Relaxed surfaces of Sr2Ge3In (P3m1)

Miller indices refer to the conventional cell with roughly a = 4.3 Å, c = 10.0 Å. A slab's termination, or an adsorbate's site, needn't be the most stable one. Unless it was free, the lattice is the bulk crystal's, which may come from another functional.

A (10-12) slab (15 Ge, 5 In and 10 Sr atoms), relaxed in r2SCAN with the first 6 atoms held:
30
Lattice="4.3406 0 0 0 12.5164 0 0 0 27.9678" pbc="T T F"
In 2.17 11.475 13.711
Ge 0 5.361 13.82
Sr 2.17 7.722 14.026
Sr 0 1.528 14.074
Ge 0 10.096 14.242
Ge 2.17 3.857 14.257
In 2.17 3.66 7.495
Ge 0 9.713 7.793
Sr 0 6.241 8.038
Sr 2.17 12.268 8.025
Ge 0 2.262 8.172
Ge 2.17 8.555 8.492
In 0 1.136 10.617
Ge 2.17 7.485 10.885
Sr 2.17 3.709 11.013
Sr 0 9.908 11.052
Ge 2.17 12.281 11.197
Ge 0 6.039 11.284
In 0 8.797 16.511
Ge 2.17 3.084 16.783
Sr 2.17 11.713 17.004
Ge 0 1.607 17.14
Sr 0 5.375 17.084
Ge 2.17 8.46 17.919
Ge 0 0.625 19.54
In 2.17 6.502 19.741
Sr 2.17 2.997 20.046
Sr 0 9.596 20.035
Ge 2.17 12.012 20.269
Ge 0 5.335 20.526

A (01-12) slab (15 Ge, 5 In and 10 Sr atoms), relaxed in r2SCAN with the first 10 atoms held:
30
Lattice="4.3406 0 0 0 12.5164 0 0 0 29.0023" pbc="T T F"
Ge 2.17 3.383 12.272
Ge 0 9.622 12.286
Ge 2.17 5.64 13.711
In 0 11.753 13.82
Sr 0 2.559 14.458
Sr 2.17 8.753 14.506
Ge 0 5.641 15.277
Ge 2.17 11.88 15.292
Ge 0 7.897 16.716
In 2.17 1.494 16.825
In 0 6.387 7.857
Ge 2.17 0.483 8.222
Sr 2.17 3.802 8.451
Sr 0 10.354 8.525
Ge 2.17 7.661 8.788
Ge 0 1.211 9.407
Ge 0 3.388 10.764
In 2.17 9.318 10.861
Sr 0 6.458 11.467
Sr 2.17 0.246 11.575
Sr 2.17 4.783 17.491
Sr 0 11.05 17.461
Ge 2.17 7.863 18.198
Ge 0 1.76 18.323
Ge 2.17 9.953 19.603
In 0 3.689 20.161
Sr 2.17 0.644 20.424
Sr 0 7.238 20.544
Ge 2.17 4.919 20.929
Ge 0 10.525 20.894

A (0001) slab (6 Ge, 2 In and 4 Sr atoms), relaxed in r2SCAN with the first 6 atoms held:
12
Lattice="4.3406 0 0 -2.1703 3.759 0 0 0 33.1414" pbc="T T F"
Sr 0 0 12.623
Ge 2.17 1.253 14.652
In 0 2.506 15.434
Sr 0 0 17.707
Ge 2.17 1.253 19.68
Ge 0 2.506 20.619
Sr 0 0 7.859
Ge 2.17 1.253 9.692
Ge 0 2.506 10.533
Sr 0 0 22.593
Ge 2.17 1.253 24.715
In 0 2.506 25.345

A (01-11) slab (24 Ge, 8 In and 16 Sr atoms), relaxed in r2SCAN with the first 18 atoms held:
48
Lattice="8.6811 0 0 -2.1703 10.6897 0 0 0 29.4758" pbc="T T F"
Ge 2.17 1.758 12.722
Ge 6.511 1.758 12.722
Sr 0 4.961 12.858
Sr 4.341 4.961 12.858
In 2.17 8.033 13.042
In 6.511 8.033 13.042
Ge 0 7.741 14.49
Ge 4.341 7.741 14.49
Sr 0 0.352 14.589
Sr 4.341 0.352 14.589
Ge 2.17 3.519 14.738
Ge 6.511 3.519 14.738
Ge 0 3.08 16.241
Ge 4.341 3.08 16.241
Sr 2.17 6.283 16.377
Sr 6.511 6.283 16.377
In 0 9.355 16.561
In 4.341 9.355 16.561
Ge 2.158 0.453 8.027
Ge 4.287 0.824 9.138
Sr 6.506 3.131 9.103
Ge 0.036 0.823 9.152
Sr 2.162 3.453 9.357
In 4.415 5.936 9.436
In -0.09 5.957 9.421
Ge 6.497 7.112 10.575
Sr 4.316 9.675 10.628
Ge 2.166 6.66 10.759
Sr 0.017 9.608 10.879
Ge 0.018 2.129 11.333
Ge 4.318 2.134 11.326
Sr 6.511 1.657 18.073
Sr 2.17 1.762 18.124
Ge 2.165 9.123 18.086
Ge 6.515 9.142 18.073
Ge 0.031 4.689 18.192
Ge 4.309 4.691 18.192
Ge 6.509 4.678 19.514
Ge 2.17 4.903 19.619
Sr -0.04 7.559 19.948
Sr 4.383 7.59 19.961
In -2.152 10.624 20.302
In 2.15 10.608 20.311
Ge 6.51 0.91 21.343
Ge 2.172 0.942 21.406
Sr -0.041 3.241 21.517
Sr 4.379 3.241 21.511
Ge 6.508 5.769 21.638
